Relaxed crystal structures

YSiBO5 (P21/c), relaxed in r2SCAN:
{"group": "P2_1/c", "cell": {"a": 4.752, "b": 7.341, "c": 9.661, "beta": 91.47}, "sites": [["Y", "4e", 0.9959, 0.1094, 0.3235], ["Si", "4e", 0.4718, 0.2679, 0.0761], ["B", "4e", 0.5393, 0.4067, 0.332], ["O", "4e", 0.2283, 0.4067, 0.0299], ["O", "4e", 0.6568, 0.2835, 0.4408], ["O", "4e", 0.6956, 0.3418, 0.1983], ["O", "4e", 0.3327, 0.0878, 0.147], ["O", "4e", 0.2467, 0.4003, 0.3146]]}

LuSiBO5 (P21/c), relaxed in r2SCAN:
{"group": "P2_1/c", "cell": {"a": 4.681, "b": 7.272, "c": 9.603, "beta": 91.17}, "sites": [["Lu", "4e", 0.9955, 0.1083, 0.3246], ["Si", "4e", 0.4726, 0.2693, 0.0756], ["B", "4e", 0.5422, 0.4075, 0.3307], ["O", "4e", 0.2271, 0.4092, 0.028], ["O", "4e", 0.6608, 0.2831, 0.4395], ["O", "4e", 0.7023, 0.3417, 0.1973], ["O", "4e", 0.3272, 0.0898, 0.1484], ["O", "4e", 0.2451, 0.4019, 0.3131]]}

La2Ti2Si2O11 (C2/m), relaxed in r2SCAN:
{"group": "C2/m", "cell": {"a": 13.273, "b": 5.879, "c": 11.959, "beta": 113.7}, "sites": [["La", "4i", 0.2602, 0, 0.279], ["La", "4i", 0.0484, 0, 0.7196], ["Si", "4i", 0.4305, 0, 0.742], ["Si", "4i", 0.1835, 0, 0.5522], ["Ti", "4i", 0.264, 0, -0.0049], ["Ti", "4g", 0, 0.2427, 0], ["O", "8j", 0.0715, 0.2669, 0.1795], ["O", "8j", 0.2882, 0.2601, 0.1172], ["O", "8j", 0.3647, 0.2902, 0.3961], ["O", "4i", 0.0952, 0, 0.9961], ["O", "4i", 0.407, 0, 0.0077], ["O", "4i", 0.5366, 0, 0.7134], ["O", "4i", 0.3172, 0, 0.6193], ["O", "4i", 0.1437, 0, 0.406]]}

BeThSiO5 (P21/c), relaxed in r2SCAN:
{"group": "P2_1/c", "cell": {"a": 4.898, "b": 7.599, "c": 10.021, "beta": 91.17}, "sites": [["Th", "4e", 0.9997, 0.119, 0.3187], ["Si", "4e", 0.4751, 0.2745, 0.0741], ["Be", "4e", 0.5265, 0.4119, 0.3319], ["O", "4e", 0.227, 0.4062, 0.0301], ["O", "4e", 0.642, 0.2711, 0.4397], ["O", "4e", 0.6897, 0.3523, 0.1884], ["O", "4e", 0.3434, 0.1029, 0.1451], ["O", "4e", 0.2047, 0.403, 0.3087]]}

ErSiBO5 (P21/c), relaxed in r2SCAN:
{"group": "P2_1/c", "cell": {"a": 4.701, "b": 7.289, "c": 9.623, "beta": 91.28}, "sites": [["Er", "4e", 0.9959, 0.1087, 0.3241], ["Si", "4e", 0.4727, 0.2691, 0.0758], ["B", "4e", 0.5415, 0.4071, 0.3313], ["O", "4e", 0.2276, 0.4087, 0.0288], ["O", "4e", 0.66, 0.2831, 0.44], ["O", "4e", 0.7008, 0.3417, 0.1977], ["O", "4e", 0.3292, 0.0892, 0.1478], ["O", "4e", 0.2458, 0.4008, 0.3135]]}

LuSiBO5 (P21/c), relaxed in r2SCAN:
{"group": "P2_1/c", "cell": {"a": 4.708, "b": 7.357, "c": 9.497, "beta": 89.83}, "sites": [["Lu", "4e", 1.0068, 0.1068, 0.3393], ["B", "4e", 0.4579, 0.2841, 0.0743], ["Si", "4e", 0.5133, 0.4161, 0.3342], ["O", "4e", 0.2318, 0.3998, 0.0369], ["O", "4e", 0.633, 0.2681, 0.448], ["O", "4e", 0.6635, 0.3584, 0.1829], ["O", "4e", 0.3445, 0.1153, 0.1442], ["O", "4e", 0.1759, 0.4095, 0.3243]]}

LuSiBO5 (P21/c), relaxed in r2SCAN:
{"group": "P2_1/a", "cell": {"a": 5.686, "b": 13.783, "c": 4.895, "beta": 104}, "sites": [["Lu", "4e", 0.2398, 0.4187, 0.9365], ["Si", "4e", 0.2111, 0.0952, 0.5368], ["B", "4e", 0.3721, 0.275, 0.4464], ["O", "4e", 0.3623, 0.0187, 0.7566], ["O", "4e", 0.4804, 0.3517, 0.6339], ["O", "4e", 0.4156, 0.183, 0.5694], ["O", "4e", 0.1096, 0.0521, 0.227], ["O", "4e", 0.2445, 0.293, 0.191]]}
